Relaxed structures: P4/mmm CoPt(101) on Pnma SnSe(100)

3 cells of CoPt(101) on 2 of SnSe(100), with [10-1] along [001]; the film is strained by +2.6% and +0.8% in the plane and −1.8% along its normal. The learned potential PET-MAD placed the film on the substrate, for up to three pairs of terminations. DFT then relaxed up to 6 Å on each side of the interface, with the rest of the substrate held and the rest of the film rigid, and the same atoms of each slab alone.

The interface (18 Co, 18 Pt, 16 Se and 16 Sn atoms), relaxed in r2SCAN+rVV10:
68
Lattice="0 4.6081 0 -8.2244 0 0 0 0 48" pbc="T T F"
Sn -5.156 4.126 7.37
Sn -1.044 4.126 7.37
Se -7.212 2.27 7.675
Se -3.1 2.27 7.675
Se -5.158 4.575 10.072
Se -1.046 4.575 10.072
Sn -7.215 1.81 10.375
Sn -3.103 1.81 10.375
Sn -5.14 2.869 13.134
Sn -1.028 2.869 13.134
Se -7.196 0.089 13.47
Se -3.084 0.089 13.47
Se -5.14 2.393 15.859
Se -1.028 2.393 15.859
Sn -7.196 0.565 16.195
Sn -3.084 0.565 16.195
Sn -5.14 4.043 18.877
Sn -1.028 4.043 18.877
Se -7.196 2.216 19.213
Se -3.084 2.216 19.213
Se -5.14 4.519 21.602
Se -1.028 4.519 21.602
Sn -7.196 1.739 21.938
Sn -3.084 1.739 21.938
Sn -5.122 3.143 24.38
Sn -1.01 3.032 24.556
Se -7.17 0.247 24.825
Se -3.076 0.248 24.831
Se -0.995 2.643 27.304
Sn -7.193 0.811 27.698
Sn -3.02 0.806 27.702
Se -5.104 2.745 27.773
Pt -5.089 4.41 29.929
Pt -7.836 4.412 30.035
Pt -2.345 4.417 30.039
Co -6.467 2.177 30.084
Co -3.708 2.18 30.088
Co -0.976 2.18 30.067
Pt -5.088 1.356 32.128
Co -0.975 3.728 32.143
Pt -7.835 1.417 32.167
Pt -2.345 1.42 32.172
Co -6.431 3.717 32.153
Co -3.751 3.72 32.152
Co -6.466 0.684 34.29
Co -3.719 0.69 34.295
Co -0.982 0.692 34.3
Pt -7.836 2.992 34.298
Pt -5.091 2.966 34.28
Pt -2.349 2.999 34.298
Co -6.469 2.276 36.435
Co -3.728 2.276 36.435
Co -0.986 2.276 36.435
Pt -7.84 4.581 36.435
Pt -5.099 4.581 36.435
Pt -2.357 4.581 36.435
Pt -7.84 1.546 38.564
Pt -5.099 1.546 38.564
Pt -2.357 1.546 38.564
Co -6.469 3.85 38.564
Co -3.728 3.85 38.564
Co -0.986 3.85 38.564
Co -6.469 0.815 40.692
Co -3.728 0.815 40.692
Co -0.986 0.815 40.692
Pt -7.84 3.119 40.692
Pt -5.099 3.119 40.692
Pt -2.357 3.119 40.692

The strained slab of P4/mmm CoPt(101) alone (18 Co and 18 Pt atoms), relaxed in r2SCAN+rVV10:
36
Lattice="0 4.6081 0 -8.2244 0 0 0 0 24" pbc="T T F"
Pt -7.833 4.372 6.641
Pt -5.091 4.372 6.641
Pt -2.35 4.372 6.641
Co -6.475 2.145 6.721
Co -3.733 2.145 6.721
Co -0.992 2.145 6.721
Pt -7.822 1.393 8.796
Pt -5.081 1.393 8.796
Pt -2.339 1.393 8.796
Co -6.451 3.731 8.767
Co -3.709 3.731 8.767
Co -0.968 3.731 8.767
Co -6.455 0.688 10.931
Co -3.714 0.688 10.931
Co -0.972 0.688 10.931
Pt -7.831 2.98 10.922
Pt -5.09 2.98 10.922
Pt -2.348 2.98 10.922
Co -6.461 2.25 13.064
Co -3.72 2.25 13.064
Co -0.978 2.25 13.064
Pt -7.832 4.554 13.064
Pt -5.09 4.554 13.064
Pt -2.349 4.554 13.064
Pt -7.832 1.519 15.192
Pt -5.09 1.519 15.192
Pt -2.349 1.519 15.192
Co -6.461 3.823 15.192
Co -3.72 3.823 15.192
Co -0.978 3.823 15.192
Co -6.461 0.788 17.32
Co -3.72 0.788 17.32
Co -0.978 0.788 17.32
Pt -7.832 3.092 17.32
Pt -5.09 3.092 17.32
Pt -2.349 3.092 17.32
